Relaxed structures from a DFT study of these cases:
- interstitial He in Rh (Fm-3m)
- a neutral Rh vacancy in Rh (Fm-3m)
- He trapped at a vacancy in Rh (Fm-3m)
- He migration by the interstitial mechanism in Rh (Fm-3m)

They can include metastable forms, forms that only their symmetry keeps from distorting, and reference structures, such as a clean host or a free molecule. Many lattices were held, and may come from another functional. Learned potentials proposed many of the starting structures, and made any amorphous part.

A supercell (1 He and 108 Rh atoms), relaxed in r2SCAN:
109
Lattice="0 -11.4166 0 -11.4166 0 0 0 0 -11.4166" pbc="T T T"
Rh -1.904 -1.905 -11.415
He -9.849 -9.855 -9.854
Rh -7.543 -9.506 -9.503
Rh -3.813 -9.516 -9.516
Rh -0.191 -9.457 -9.457
Rh -5.706 -7.604 -9.517
Rh -1.935 -7.585 -9.514
Rh -9.504 -7.547 -9.504
Rh -7.604 -5.707 -9.517
Rh -3.81 -5.711 -9.514
Rh -0.007 -5.708 -9.516
Rh -9.515 -3.813 -9.516
Rh -5.71 -3.811 -9.514
Rh -1.904 -3.809 -9.514
Rh -7.584 -1.936 -9.514
Rh -3.808 -1.905 -9.514
Rh -0.019 -1.918 -9.513
Rh -9.456 -0.194 -9.456
Rh -5.707 -0.008 -9.516
Rh -1.917 -0.019 -9.513
Rh -5.705 -9.517 -7.604
Rh -1.935 -9.514 -7.585
Rh -7.611 -7.612 -7.611
Rh -3.814 -7.607 -7.606
Rh -0.006 -7.599 -7.598
Rh -9.517 -5.707 -7.604
Rh -5.706 -5.707 -7.611
Rh -1.91 -5.702 -7.607
Rh -7.606 -3.815 -7.606
Rh -3.807 -3.808 -7.613
Rh -0.006 -3.813 -7.606
Rh -9.514 -1.936 -7.584
Rh -5.701 -1.911 -7.607
Rh -1.909 -1.909 -7.609
Rh -7.598 -0.007 -7.598
Rh -3.811 -0.007 -7.606
Rh -0.007 -0.008 -7.607
Rh -9.504 -9.506 -7.546
Rh -7.604 -9.517 -5.706
Rh -3.81 -9.514 -5.711
Rh -0.007 -9.517 -5.708
Rh -9.517 -7.605 -5.706
Rh -5.706 -7.611 -5.707
Rh -1.91 -7.608 -5.702
Rh -7.61 -5.707 -5.706
Rh -3.808 -5.706 -5.706
Rh -0.002 -5.703 -5.702
Rh -9.513 -3.811 -5.711
Rh -5.705 -3.808 -5.706
Rh -1.905 -3.806 -5.706
Rh -7.607 -1.911 -5.702
Rh -3.806 -1.905 -5.706
Rh -0.002 -1.911 -5.704
Rh -9.516 -0.008 -5.708
Rh -5.702 -0.003 -5.703
Rh -1.91 -0.002 -5.704
Rh -9.515 -9.516 -3.813
Rh -5.71 -9.514 -3.811
Rh -1.904 -9.514 -3.808
Rh -7.606 -7.606 -3.814
Rh -3.807 -7.613 -3.807
Rh -0.006 -7.607 -3.812
Rh -9.514 -5.711 -3.811
Rh -5.705 -5.706 -3.808
Rh -1.905 -5.706 -3.806
Rh -11.415 -3.804 -3.803
Rh -7.612 -3.808 -3.807
Rh -3.803 -3.804 -3.804
Rh -9.514 -1.905 -3.808
Rh -5.706 -1.906 -3.806
Rh -1.902 -1.903 -3.805
Rh -7.606 -0.007 -3.812
Rh -3.803 0.001 -3.803
Rh -0.004 -0.005 -3.809
Rh -7.584 -9.514 -1.935
Rh -3.808 -9.514 -1.905
Rh -0.018 -9.513 -1.918
Rh -9.513 -7.585 -1.936
Rh -5.701 -7.608 -1.911
Rh -1.909 -7.609 -1.909
Rh -7.607 -5.702 -1.911
Rh -3.806 -5.706 -1.905
Rh -0.002 -5.705 -1.91
Rh -9.514 -3.809 -1.904
Rh -5.706 -3.806 -1.905
Rh -1.902 -3.805 -1.903
Rh -11.415 -1.905 -1.904
Rh -7.609 -1.909 -1.909
Rh -3.804 -1.903 -1.903
Rh -9.513 -0.019 -1.917
Rh -5.704 -0.002 -1.91
Rh -1.904 0.001 -1.904
Rh -9.457 -9.456 -0.192
Rh -5.708 -9.517 -0.007
Rh -1.917 -9.513 -0.018
Rh -7.598 -7.599 -0.006
Rh -3.811 -7.607 -0.007
Rh -0.005 -7.606 -0.008
Rh -9.516 -5.708 -0.007
Rh -5.702 -5.703 -0.003
Rh -1.91 -5.705 -0.002
Rh -7.606 -3.812 -0.007
Rh -3.803 -3.804 0.001
Rh -0.004 -3.81 -0.004
Rh -9.513 -1.918 -0.019
Rh -5.704 -1.91 -0.002
Rh -7.606 -0.008 -0.006
Rh -3.809 -0.004 -0.004
Rh 0 -0.001 0

A supercell (1 He and 108 Rh atoms), relaxed in r2SCAN:
109
Lattice="0 -11.4166 0 -11.4166 0 0 0 0 -11.4166" pbc="T T T"
Rh -7.485 -9.646 -9.647
Rh -9.64 -7.49 -9.633
Rh -3.804 -9.514 -9.513
Rh -0.006 -9.519 -9.519
Rh -5.701 -7.606 -9.519
Rh -1.905 -7.612 -9.513
Rh -7.607 -5.703 -9.518
Rh -3.803 -5.706 -9.514
Rh -0.032 -5.677 -9.516
Rh -9.514 -3.804 -9.513
Rh -5.705 -3.803 -9.515
Rh -1.906 -3.803 -9.514
Rh -7.612 -1.905 -9.513
Rh -3.801 -1.908 -9.515
Rh -0.004 -1.906 -9.515
Rh -9.52 -0.008 -9.52
Rh -5.673 -0.035 -9.518
Rh -1.906 -0.004 -9.515
He -8.53 -8.573 -8.564
Rh -5.702 -9.518 -7.606
Rh -1.905 -9.514 -7.611
Rh -3.804 -7.612 -7.611
Rh -0.007 -7.606 -7.605
Rh -9.52 -5.701 -7.605
Rh -5.674 -5.675 -7.607
Rh -1.906 -5.705 -7.609
Rh -7.612 -3.804 -7.611
Rh -3.801 -3.802 -7.61
Rh -0.004 -3.803 -7.61
Rh -9.513 -1.905 -7.612
Rh -5.705 -1.906 -7.61
Rh -1.907 -1.906 -7.611
Rh -7.606 -0.006 -7.606
Rh -3.803 -0.004 -7.61
Rh -0.033 -0.033 -7.608
Rh -9.642 -9.635 -7.489
Rh -7.489 -7.48 -7.481
Rh -7.607 -9.518 -5.703
Rh -3.803 -9.515 -5.705
Rh -0.032 -9.517 -5.676
Rh -9.52 -7.605 -5.701
Rh -5.674 -7.608 -5.675
Rh -1.906 -7.61 -5.705
Rh -7.608 -5.674 -5.673
Rh -3.795 -5.703 -5.702
Rh -0.001 -5.707 -5.707
Rh -9.515 -3.802 -5.705
Rh -5.702 -3.796 -5.702
Rh -1.903 -3.805 -5.706
Rh -7.61 -1.905 -5.705
Rh -3.805 -1.903 -5.707
Rh -0.006 -1.913 -5.703
Rh -9.517 -0.032 -5.676
Rh -5.707 -0.001 -5.708
Rh -1.913 -0.006 -5.703
Rh -9.514 -9.514 -3.804
Rh -5.705 -9.515 -3.803
Rh -1.906 -9.515 -3.802
Rh -7.612 -7.612 -3.803
Rh -3.802 -7.611 -3.801
Rh -0.004 -7.61 -3.802
Rh -9.515 -5.705 -3.802
Rh -5.703 -5.703 -3.795
Rh -1.903 -5.707 -3.805
Rh -7.611 -3.802 -3.801
Rh -3.803 -3.803 -3.803
Rh -0.002 -3.806 -3.805
Rh -9.515 -1.907 -3.802
Rh -5.707 -1.903 -3.806
Rh -1.905 -1.906 -3.803
Rh -7.61 -0.003 -3.804
Rh -3.805 -0.002 -3.805
Rh -0.005 -0.006 -3.796
Rh -7.612 -9.514 -1.905
Rh -3.801 -9.515 -1.907
Rh -0.003 -9.515 -1.906
Rh -9.513 -7.612 -1.905
Rh -5.705 -7.611 -1.906
Rh -1.907 -7.611 -1.906
Rh -7.61 -5.706 -1.905
Rh -3.805 -5.707 -1.903
Rh -0.006 -5.703 -1.912
Rh -9.515 -3.803 -1.906
Rh -5.707 -3.805 -1.903
Rh -1.906 -3.803 -1.905
Rh -7.611 -1.907 -1.907
Rh -3.802 -1.906 -1.906
Rh -0.002 -1.904 -1.903
Rh -9.515 -0.004 -1.906
Rh -5.702 -0.007 -1.913
Rh -1.902 -0.002 -1.903
Rh -9.519 -9.52 -0.007
Rh -5.673 -9.518 -0.035
Rh -1.906 -9.515 -0.003
Rh -7.607 -7.607 -0.006
Rh -3.803 -7.611 -0.003
Rh -0.032 -7.609 -0.032
Rh -9.517 -5.678 -0.031
Rh -5.707 -5.708 -0.001
Rh -1.912 -5.703 -0.005
Rh -7.61 -3.804 -0.003
Rh -3.805 -3.806 -0.002
Rh -0.005 -3.797 -0.005
Rh -9.515 -1.907 -0.004
Rh -5.702 -1.914 -0.006
Rh -1.903 -1.904 -0.002
Rh -7.607 -0.036 -0.036
Rh -3.795 -0.007 -0.006
Rh -0.001 -0.002 -0.001

A supercell (1 He and 107 Rh atoms), relaxed in r2SCAN:
108
Lattice="0 -11.4166 0 -11.4166 0 0 0 0 -11.4166" pbc="T T T"
Rh -7.614 -9.516 -9.515
Rh -3.803 -9.516 -9.515
Rh 0 -9.521 -9.52
Rh -9.515 -7.615 -9.515
Rh -5.708 -7.611 -9.512
Rh -1.902 -7.615 -9.515
Rh -7.611 -5.709 -9.512
Rh -3.806 -5.709 -9.512
Rh 0 -5.71 -9.515
Rh -9.515 -3.804 -9.515
Rh -5.708 -3.807 -9.512
Rh -1.902 -3.803 -9.515
Rh -7.614 -1.903 -9.515
Rh -3.802 -1.903 -9.515
Rh 0 -1.898 -9.52
Rh -9.519 -0.001 -9.519
Rh -5.708 -0.001 -9.515
Rh -1.897 -0.001 -9.52
Rh -9.515 -9.515 -7.614
Rh -5.708 -9.513 -7.611
Rh -1.902 -9.516 -7.614
Rh -7.613 -7.614 -7.613
Rh -3.804 -7.614 -7.613
Rh 0 -7.61 -7.609
Rh -9.512 -5.709 -7.611
Rh -5.708 -5.709 -7.61
Rh -1.905 -5.709 -7.61
Rh -7.613 -3.804 -7.614
Rh -3.804 -3.804 -7.613
Rh 0 -3.809 -7.609
Rh -9.515 -1.903 -7.614
Rh -5.708 -1.905 -7.611
Rh -1.902 -1.903 -7.614
Rh -7.609 -0.001 -7.609
Rh -3.807 -0.001 -7.609
Rh 0 -0.002 -7.635
Rh -7.611 -9.513 -5.708
Rh -3.806 -9.513 -5.708
Rh 0 -9.516 -5.708
Rh -9.512 -7.611 -5.708
Rh -5.709 -7.611 -5.708
Rh -1.905 -7.612 -5.708
Rh -7.61 -5.709 -5.708
Rh -3.807 -5.709 -5.708
Rh 0 -5.709 -5.708
Rh -9.512 -3.807 -5.708
Rh -5.708 -3.807 -5.708
Rh -1.904 -3.807 -5.708
Rh -7.61 -1.905 -5.708
Rh -3.806 -1.905 -5.708
Rh 0 -1.902 -5.708
Rh -9.515 -0.001 -5.708
Rh -5.708 -0.001 -5.708
Rh -1.901 -0.001 -5.708
Rh -9.515 -9.516 -3.803
Rh -5.708 -9.513 -3.806
Rh -1.901 -9.516 -3.802
Rh -7.613 -7.614 -3.804
Rh -3.803 -7.614 -3.804
Rh 0 -7.61 -3.808
Rh -9.512 -5.709 -3.806
Rh -5.708 -5.709 -3.806
Rh -1.905 -5.709 -3.806
Rh -7.613 -3.804 -3.804
Rh -3.803 -3.804 -3.804
Rh 0 -3.809 -3.808
Rh -9.515 -1.903 -3.803
Rh -5.708 -1.905 -3.806
Rh -1.902 -1.903 -3.802
Rh -7.609 -0.001 -3.808
Rh -3.807 -0.001 -3.808
Rh 0 -0.001 -3.782
Rh -7.614 -9.516 -1.902
Rh -3.803 -9.516 -1.902
Rh 0 -9.521 -1.897
Rh -9.515 -7.615 -1.902
Rh -5.708 -7.611 -1.905
Rh -1.902 -7.615 -1.902
Rh -7.611 -5.709 -1.905
Rh -3.806 -5.709 -1.904
Rh 0 -5.709 -1.901
Rh -9.515 -3.803 -1.902
Rh -5.708 -3.807 -1.905
Rh -1.902 -3.804 -1.902
Rh -7.614 -1.903 -1.902
Rh -3.803 -1.903 -1.902
Rh 0 -1.898 -1.897
Rh -9.519 -0.001 -1.897
Rh -5.709 -0.001 -1.902
Rh -1.897 -0.001 -1.897
Rh -9.52 -9.52 0
Rh -5.708 -9.516 0
Rh -1.897 -9.521 0
Rh -7.609 -7.609 0
Rh -3.808 -7.61 0
Rh -0.001 -7.636 0
Rh -9.515 -5.709 0
Rh -5.708 -5.709 0
Rh -1.901 -5.709 0
Rh -7.609 -3.809 0
Rh -3.808 -3.808 0
Rh 0 -3.783 0
Rh -9.519 -1.897 0
Rh -5.708 -1.902 0
Rh -1.897 -1.898 0
Rh -7.635 0 0
Rh -3.783 -0.001 0
He 0.001 -0.002 0.001
